Relaxed surfaces of Ir6B3Sn2In (P-62m)

Miller indices refer to the conventional cell with roughly a = 5.6 Å, c = 13.2 Å. A slab's termination, or an adsorbate's site, needn't be the most stable one. Unless it was free, the lattice is the bulk crystal's, which may come from another functional.

A (0001) slab (12 B, 4 In, 24 Ir and 8 Sn atoms), relaxed in r2SCAN:
48
Lattice="5.6193 0 0 0 9.733 0 0 0 27.468" pbc="T T F"
Sn 5.612 6.435 7.215
Sn 2.802 8.164 7.215
Sn 5.591 0.227 8.609
Sn 2.782 4.64 8.609
Ir 4.16 2.331 9.452
Ir 1.35 2.535 9.452
Ir 5.303 4.91 9.483
Ir 1.665 6.935 9.468
Ir 4.475 7.664 9.468
Ir 2.493 9.689 9.483
B 2.747 1.612 10.723
B 5.556 3.255 10.723
B 0.032 6.508 10.778
B 2.842 8.091 10.778
In 2.86 4.872 11.89
In 0.05 9.727 11.89
Ir 2.715 0.001 12.318
Ir 4.302 2.318 12.3
Ir 1.492 2.549 12.3
Ir 5.525 4.865 12.318
Ir 1.527 7.155 12.323
Ir 4.337 7.445 12.323
B 2.821 1.625 13.715
B 0.011 3.241 13.715
B 0.011 6.492 13.753
B 2.821 8.108 13.753
Ir 4.337 2.288 15.145
Ir 1.527 2.578 15.145
Ir 5.525 4.868 15.15
Ir 1.492 7.184 15.168
Ir 4.302 7.415 15.168
Ir 2.715 9.732 15.15
In 0.05 0.006 15.578
In 2.86 4.861 15.578
B 2.842 1.641 16.69
B 0.032 3.225 16.69
B 5.556 6.478 16.745
B 2.747 8.121 16.745
Ir 2.493 0.044 17.985
Ir 4.475 2.069 18
Ir 1.665 2.798 18
Ir 5.303 4.823 17.985
Ir 1.35 7.198 18.016
Ir 4.16 7.402 18.016
Sn 2.782 5.093 18.859
Sn 5.591 9.506 18.859
Sn 2.802 1.569 20.253
Sn 5.612 3.298 20.253

A (0001) slab with H added as an adsorbate (24 B, 1 H, 8 In, 48 Ir and 16 Sn atoms), relaxed in r2SCAN with the first 52 atoms held:
97
Lattice="5.6193 9.733 0 -5.6193 9.733 0 0 0 27.468" pbc="T T F"
Sn -0.007 6.435 5.965
Sn -2.817 8.164 5.965
Sn 2.802 8.164 5.965
Sn -0.007 16.168 5.965
Sn -0.028 0.227 7.359
Sn -0.028 9.96 7.359
Sn -2.838 14.373 7.359
Sn 2.782 14.373 7.359
Ir 1.35 2.535 8.202
Ir -0.316 4.91 8.233
Ir -3.954 6.935 8.218
Ir 1.665 6.935 8.218
Ir -1.144 7.664 8.218
Ir -3.126 9.689 8.233
Ir 2.493 9.689 8.233
Ir -1.46 12.064 8.202
Ir 4.16 12.064 8.202
Ir 1.35 12.268 8.202
Ir -0.316 14.643 8.233
Ir -1.144 17.397 8.218
B -0.063 3.255 9.473
B 0.032 6.508 9.528
B -2.777 8.091 9.528
B 2.842 8.091 9.528
B -2.873 11.345 9.473
B 2.747 11.345 9.473
B -0.063 12.987 9.473
B 0.032 16.241 9.528
In -2.759 4.872 10.64
In -5.569 9.727 10.64
In 0.05 9.727 10.64
In -2.759 14.605 10.64
Ir -1.317 2.318 11.05
Ir -0.095 4.865 11.068
Ir -4.092 7.155 11.073
Ir 1.527 7.155 11.073
Ir -1.283 7.445 11.073
Ir -2.904 9.734 11.068
Ir 2.715 9.734 11.068
Ir -1.317 12.051 11.05
Ir -4.127 12.281 11.05
Ir 1.492 12.281 11.05
Ir -0.095 14.598 11.068
Ir -1.283 17.178 11.073
B 0.011 3.241 12.465
B 0.011 6.492 12.503
B -2.799 8.108 12.503
B 2.821 8.108 12.503
B -2.799 11.358 12.465
B 2.821 11.358 12.465
B 0.011 12.974 12.465
B 0.011 16.225 12.503
Ir -1.289 2.297 13.9
Ir -0.092 4.868 13.904
Ir -4.129 7.181 13.912
Ir 1.488 7.192 13.919
Ir -1.317 7.415 13.911
Ir -2.907 9.729 13.909
Ir 2.701 9.742 13.888
Ir -1.284 12.017 13.897
Ir -4.099 12.302 13.901
Ir 1.523 12.322 13.888
Ir -0.106 14.605 13.905
Ir -1.32 17.158 13.94
In -5.581 9.731 14.189
In -2.768 14.596 14.242
In -2.763 4.871 14.313
In 0.051 9.737 14.396
B 0.037 3.196 15.449
B -2.767 11.34 15.446
B 2.826 11.38 15.426
B 0.008 12.976 15.435
B -0.037 6.439 15.487
B -2.848 8.1 15.485
B 2.793 8.101 15.489
B -0.107 16.237 15.509
Ir 2.402 9.778 16.69
Ir 1.647 12.539 16.734
Ir -0.319 14.565 16.749
Ir 1.398 16.897 16.746
Ir -1.177 2.059 16.755
Ir -0.268 4.791 16.751
Ir 1.371 7.176 16.758
Ir -1.425 7.356 16.751
Ir 4.202 7.493 16.844
Ir -3.043 9.734 16.768
Ir -1.15 11.82 16.754
Ir -3.971 12.447 16.765
Sn 2.759 5.026 17.526
Sn 0.05 19.298 17.508
Sn -2.804 5.071 17.616
Sn -0.074 9.487 17.649
H 4.065 7.438 18.446
Sn -0.023 3.25 19.02
Sn -2.794 11.3 19.035
Sn 2.745 11.274 18.97
Sn -0.01 13.027 19.003

A (0001) slab with H added as an adsorbate (24 B, 1 H, 8 In, 48 Ir and 16 Sn atoms), relaxed in r2SCAN with the first 52 atoms held:
97
Lattice="5.6193 9.733 0 -5.6193 9.733 0 0 0 27.468" pbc="T T F"
Sn -0.007 6.435 5.965
Sn -2.817 8.164 5.965
Sn 2.802 8.164 5.965
Sn -0.007 16.168 5.965
Sn -0.028 0.227 7.359
Sn -0.028 9.96 7.359
Sn -2.838 14.373 7.359
Sn 2.782 14.373 7.359
Ir 1.35 2.535 8.202
Ir -0.316 4.91 8.233
Ir -3.954 6.935 8.218
Ir 1.665 6.935 8.218
Ir -1.144 7.664 8.218
Ir -3.126 9.689 8.233
Ir 2.493 9.689 8.233
Ir -1.46 12.064 8.202
Ir 4.16 12.064 8.202
Ir 1.35 12.268 8.202
Ir -0.316 14.643 8.233
Ir -1.144 17.397 8.218
B -0.063 3.255 9.473
B 0.032 6.508 9.528
B -2.777 8.091 9.528
B 2.842 8.091 9.528
B -2.873 11.345 9.473
B 2.747 11.345 9.473
B -0.063 12.987 9.473
B 0.032 16.241 9.528
In -2.759 4.872 10.64
In -5.569 9.727 10.64
In 0.05 9.727 10.64
In -2.759 14.605 10.64
Ir -1.317 2.318 11.05
Ir -0.095 4.865 11.068
Ir -4.092 7.155 11.073
Ir 1.527 7.155 11.073
Ir -1.283 7.445 11.073
Ir -2.904 9.734 11.068
Ir 2.715 9.734 11.068
Ir -1.317 12.051 11.05
Ir -4.127 12.281 11.05
Ir 1.492 12.281 11.05
Ir -0.095 14.598 11.068
Ir -1.283 17.178 11.073
B 0.011 3.241 12.465
B 0.011 6.492 12.503
B -2.799 8.108 12.503
B 2.821 8.108 12.503
B -2.799 11.358 12.465
B 2.821 11.358 12.465
B 0.011 12.974 12.465
B 0.011 16.225 12.503
Ir -1.286 2.298 13.902
Ir -0.09 4.87 13.908
Ir -4.135 7.18 13.939
Ir 1.481 7.202 13.911
Ir -1.328 7.411 13.923
Ir -2.913 9.726 13.898
Ir 2.711 9.741 13.902
Ir -1.284 12.017 13.889
Ir -4.094 12.305 13.895
Ir 1.527 12.321 13.907
Ir -0.119 14.596 13.923
Ir -1.324 17.147 13.912
In -2.764 4.87 14.237
In -5.581 9.735 14.225
In -2.781 14.608 14.191
In 0.043 9.734 14.255
B 0.049 3.222 15.443
B -2.779 11.339 15.432
B 0.049 12.951 15.447
B -0.047 6.474 15.491
B -2.847 8.083 15.495
B 2.757 8.163 15.482
B 2.844 11.4 15.456
B -0.051 16.211 15.479
Ir 4.155 7.421 16.745
Ir -3.109 9.725 16.736
Ir -1.158 11.813 16.737
Ir -1.149 2.116 16.769
Ir -0.167 4.826 16.76
Ir 1.368 7.243 16.75
Ir -1.436 7.377 16.777
Ir 2.515 9.806 16.753
Ir -3.956 12.448 16.758
Ir 1.664 12.56 16.786
Ir -0.367 14.566 16.783
Ir 1.347 16.882 16.818
Sn 2.695 5.065 17.548
Sn -0.029 19.268 17.545
Sn -2.672 5.042 17.582
Sn -0.024 9.52 17.577
H 0.45 15.605 17.893
Sn 0.033 3.254 19.045
Sn -2.822 11.247 19.013
Sn 2.834 11.296 19.032
Sn -0.05 12.96 19.014

A (0001) slab with S added as an adsorbate (24 B, 8 In, 48 Ir, 1 S and 16 Sn atoms), relaxed in r2SCAN with the first 52 atoms held:
97
Lattice="5.6193 9.733 0 -5.6193 9.733 0 0 0 27.468" pbc="T T F"
Sn -0.007 6.435 5.965
Sn -2.817 8.164 5.965
Sn 2.802 8.164 5.965
Sn -0.007 16.168 5.965
Sn -0.028 0.227 7.359
Sn -0.028 9.96 7.359
Sn -2.838 14.373 7.359
Sn 2.782 14.373 7.359
Ir 1.35 2.535 8.202
Ir -0.316 4.91 8.233
Ir -3.954 6.935 8.218
Ir 1.665 6.935 8.218
Ir -1.144 7.664 8.218
Ir -3.126 9.689 8.233
Ir 2.493 9.689 8.233
Ir -1.46 12.064 8.202
Ir 4.16 12.064 8.202
Ir 1.35 12.268 8.202
Ir -0.316 14.643 8.233
Ir -1.144 17.397 8.218
B -0.063 3.255 9.473
B 0.032 6.508 9.528
B -2.777 8.091 9.528
B 2.842 8.091 9.528
B -2.873 11.345 9.473
B 2.747 11.345 9.473
B -0.063 12.987 9.473
B 0.032 16.241 9.528
In -2.759 4.872 10.64
In -5.569 9.727 10.64
In 0.05 9.727 10.64
In -2.759 14.605 10.64
Ir -1.317 2.318 11.05
Ir -0.095 4.865 11.068
Ir -4.092 7.155 11.073
Ir 1.527 7.155 11.073
Ir -1.283 7.445 11.073
Ir -2.904 9.734 11.068
Ir 2.715 9.734 11.068
Ir -1.317 12.051 11.05
Ir -4.127 12.281 11.05
Ir 1.492 12.281 11.05
Ir -0.095 14.598 11.068
Ir -1.283 17.178 11.073
B 0.011 3.241 12.465
B 0.011 6.492 12.503
B -2.799 8.108 12.503
B 2.821 8.108 12.503
B -2.799 11.358 12.465
B 2.821 11.358 12.465
B 0.011 12.974 12.465
B 0.011 16.225 12.503
Ir -1.299 2.316 13.897
Ir -0.106 4.886 13.915
Ir 1.488 7.192 13.909
Ir -1.31 7.442 13.935
Ir -2.978 9.742 13.937
Ir 2.72 9.731 13.908
Ir -1.303 12.004 13.912
Ir -4.107 12.318 13.893
Ir 1.504 12.289 13.9
Ir -0.128 14.579 13.896
Ir 1.477 16.886 13.93
Ir -1.328 17.122 13.917
In -2.779 4.858 14.107
In 5.615 9.728 14.136
In 0.043 9.732 14.152
In -2.782 14.6 14.25
B 0.04 3.282 15.444
B -2.826 8.118 15.407
B 2.852 11.373 15.436
B 0.009 12.947 15.445
B -0.066 6.505 15.501
B 2.812 8.123 15.483
B -2.77 11.355 15.46
B 0.03 16.184 15.505
Ir 1.434 7.21 16.738
Ir -0.325 14.528 16.747
Ir -1.177 2.195 16.752
Ir -0.217 4.873 16.793
Ir -4.107 7.144 16.776
Ir 4.239 7.374 16.756
Ir -1.385 7.561 16.792
Ir -3.141 9.725 16.832
Ir 2.646 9.766 16.762
Ir -1.176 11.808 16.807
Ir 1.612 12.443 16.758
Ir -3.986 12.467 16.76
Sn -2.774 4.935 17.408
Sn 0.141 9.619 17.506
Sn 5.484 9.602 17.467
Sn 2.772 5.059 17.583
S -2.83 8.095 18.615
Sn 2.814 11.336 19.048
Sn 0.058 13.102 19.048
Sn -0.021 3.307 19.06
Sn -2.811 11.442 19.059

A (0001) slab with S added as an adsorbate (24 B, 8 In, 48 Ir, 1 S and 16 Sn atoms), relaxed in r2SCAN with the first 52 atoms held:
97
Lattice="5.6193 9.733 0 -5.6193 9.733 0 0 0 27.468" pbc="T T F"
Sn -0.007 6.435 5.965
Sn -2.817 8.164 5.965
Sn 2.802 8.164 5.965
Sn -0.007 16.168 5.965
Sn -0.028 0.227 7.359
Sn -0.028 9.96 7.359
Sn -2.838 14.373 7.359
Sn 2.782 14.373 7.359
Ir 1.35 2.535 8.202
Ir -0.316 4.91 8.233
Ir -3.954 6.935 8.218
Ir 1.665 6.935 8.218
Ir -1.144 7.664 8.218
Ir -3.126 9.689 8.233
Ir 2.493 9.689 8.233
Ir -1.46 12.064 8.202
Ir 4.16 12.064 8.202
Ir 1.35 12.268 8.202
Ir -0.316 14.643 8.233
Ir -1.144 17.397 8.218
B -0.063 3.255 9.473
B 0.032 6.508 9.528
B -2.777 8.091 9.528
B 2.842 8.091 9.528
B -2.873 11.345 9.473
B 2.747 11.345 9.473
B -0.063 12.987 9.473
B 0.032 16.241 9.528
In -2.759 4.872 10.64
In -5.569 9.727 10.64
In 0.05 9.727 10.64
In -2.759 14.605 10.64
Ir -1.317 2.318 11.05
Ir -0.095 4.865 11.068
Ir -4.092 7.155 11.073
Ir 1.527 7.155 11.073
Ir -1.283 7.445 11.073
Ir -2.904 9.734 11.068
Ir 2.715 9.734 11.068
Ir -1.317 12.051 11.05
Ir -4.127 12.281 11.05
Ir 1.492 12.281 11.05
Ir -0.095 14.598 11.068
Ir -1.283 17.178 11.073
B 0.011 3.241 12.465
B 0.011 6.492 12.503
B -2.799 8.108 12.503
B 2.821 8.108 12.503
B -2.799 11.358 12.465
B 2.821 11.358 12.465
B 0.011 12.974 12.465
B 0.011 16.225 12.503
Ir -1.288 2.296 13.913
Ir -0.088 4.864 13.907
Ir 1.482 7.195 13.909
Ir -1.323 7.408 13.906
Ir -2.918 9.717 13.909
Ir 2.697 9.739 13.9
Ir -1.286 12.004 13.889
Ir -4.099 12.298 13.91
Ir 1.522 12.313 13.888
Ir -0.116 14.591 13.886
Ir -1.341 17.135 13.929
Ir -4.12 7.151 13.953
In -5.589 9.712 14.142
In -2.755 4.852 14.251
In -2.774 14.591 14.289
In 0.039 9.724 14.351
B -2.795 11.345 15.444
B 2.841 11.405 15.443
B 0.012 12.954 15.414
B 0.042 3.235 15.461
B -0.025 6.482 15.476
B -2.914 8.094 15.51
B 2.812 8.174 15.496
B -0.024 16.228 15.457
Ir 1.388 7.243 16.741
Ir -1.415 7.402 16.737
Ir 2.473 9.827 16.737
Ir -1.15 11.806 16.736
Ir 1.639 12.577 16.738
Ir -0.384 14.549 16.693
Ir -1.205 2.186 16.803
Ir -0.222 4.858 16.768
Ir 4.246 7.434 16.774
Ir -3.044 9.751 16.771
Ir -3.964 12.476 16.779
Ir 1.352 16.868 16.858
Sn -5.596 9.729 17.455
Sn -2.749 5.065 17.579
Sn 2.722 5.08 17.575
Sn -0.03 9.512 17.652
S -0.003 17.343 18.776
Sn -2.76 11.301 19.041
Sn 2.722 11.357 19.017
Sn -0.08 13.049 18.968
Sn 0.013 3.328 19.065
